Relaxed structures: I4/mmm TiH2(101) on P4/mmm MnPt(101)

3 cells of TiH2(101) on 1 of MnPt(101), with [10-1] along [1-1-1]; the film is strained by +4.7% and −1.0% in the plane and −2.2% along its normal. The learned potential PET-MAD placed the film on the substrate, for up to three pairs of terminations. DFT then relaxed up to 6 Å on each side of the interface, with the rest of the substrate held and the rest of the film rigid, and the same atoms of each slab alone.

The interface (24 H, 12 Mn, 12 Pt and 12 Ti atoms), relaxed in r2SCAN+rVV10:
60
Lattice="5.4112 0 0 2.4604 4.8195 0 0 0 35.84" pbc="T T F"
Mn 0.495 0.303 7.037
Pt 3.2 0.303 7.037
Pt 1.725 2.713 7.037
Mn 4.431 2.713 7.037
Mn 1.97 1.206 9.271
Pt 4.676 1.206 9.271
Pt 3.2 3.616 9.271
Mn 5.906 3.616 9.271
Mn 3.445 2.11 11.505
Pt 6.151 2.11 11.505
Pt 4.676 4.519 11.505
Mn 7.381 4.519 11.505
Mn 0.984 0.596 13.731
Pt 3.686 0.589 13.743
Pt 2.208 3.007 13.733
Mn 4.918 2.999 13.738
Mn 2.446 1.526 15.959
Pt 5.159 1.476 15.978
Pt 3.673 3.899 15.957
Mn 6.38 3.889 15.998
Pt 2.691 0.031 18.138
Mn 4.03 2.393 18.212
Mn 2.459 4.742 18.221
Pt 1.26 2.383 18.266
H 4.556 2.69 20.086
H 7.379 4.426 20.099
H 2.049 1.105 20.334
Ti 5.503 4.334 20.592
Ti 5.665 1.212 20.737
Ti 2.773 2.767 20.7
H 3.81 1.168 21.303
H 6.41 2.834 21.33
H 3.662 4.378 21.304
H 5.6 1.163 22.62
H 2.812 2.769 22.606
H 5.425 4.396 22.567
Ti 3.768 1.187 23.229
Ti 6.401 2.807 23.207
Ti 3.624 4.403 23.229
H 1.941 1.23 23.803
H 4.571 2.825 23.799
H 7.198 4.438 23.802
H 3.719 1.217 25.117
H 6.343 2.823 25.117
H 3.555 4.43 25.117
Ti 1.889 1.249 25.689
Ti 4.513 2.856 25.689
Ti 7.137 4.462 25.689
H 5.472 1.28 26.302
H 2.684 2.886 26.302
H 5.308 4.493 26.302
H 1.838 1.275 27.591
H 4.462 2.881 27.591
H 7.086 4.488 27.591
Ti 5.421 1.311 28.144
Ti 2.634 2.917 28.144
Ti 5.257 4.524 28.144
H 3.611 1.315 28.91
H 6.235 2.922 28.91
H 3.447 4.529 28.91

The strained slab of I4/mmm TiH2(101) alone (24 H and 12 Ti atoms), relaxed in r2SCAN+rVV10:
36
Lattice="5.4112 0 0 2.4604 4.8195 0 0 0 22.4" pbc="T T F"
H 2.185 0.952 6.685
H 4.809 2.558 6.685
H 7.433 4.165 6.685
Ti 5.79 0.961 7.505
Ti 3.002 2.567 7.505
Ti 5.626 4.174 7.505
H 3.954 1.001 8.037
H 6.578 2.608 8.037
H 3.791 4.214 8.037
H 5.704 1.039 9.353
H 2.916 2.646 9.353
H 5.54 4.252 9.353
Ti 3.871 1.077 9.98
Ti 6.495 2.683 9.98
Ti 3.708 4.29 9.98
H 2.038 1.113 10.55
H 4.662 2.72 10.55
H 7.286 4.326 10.55
H 3.771 1.164 11.852
H 6.394 2.77 11.852
H 3.607 4.377 11.852
Ti 1.941 1.196 12.424
Ti 4.565 2.802 12.424
Ti 7.189 4.409 12.424
H 5.524 1.226 13.038
H 2.736 2.833 13.038
H 5.36 4.439 13.038
H 1.89 1.221 14.326
H 4.514 2.828 14.326
H 7.138 4.434 14.326
Ti 5.473 1.258 14.879
Ti 2.685 2.864 14.879
Ti 5.309 4.471 14.879
H 3.662 1.262 15.645
H 6.286 2.869 15.645
H 3.499 4.475 15.645
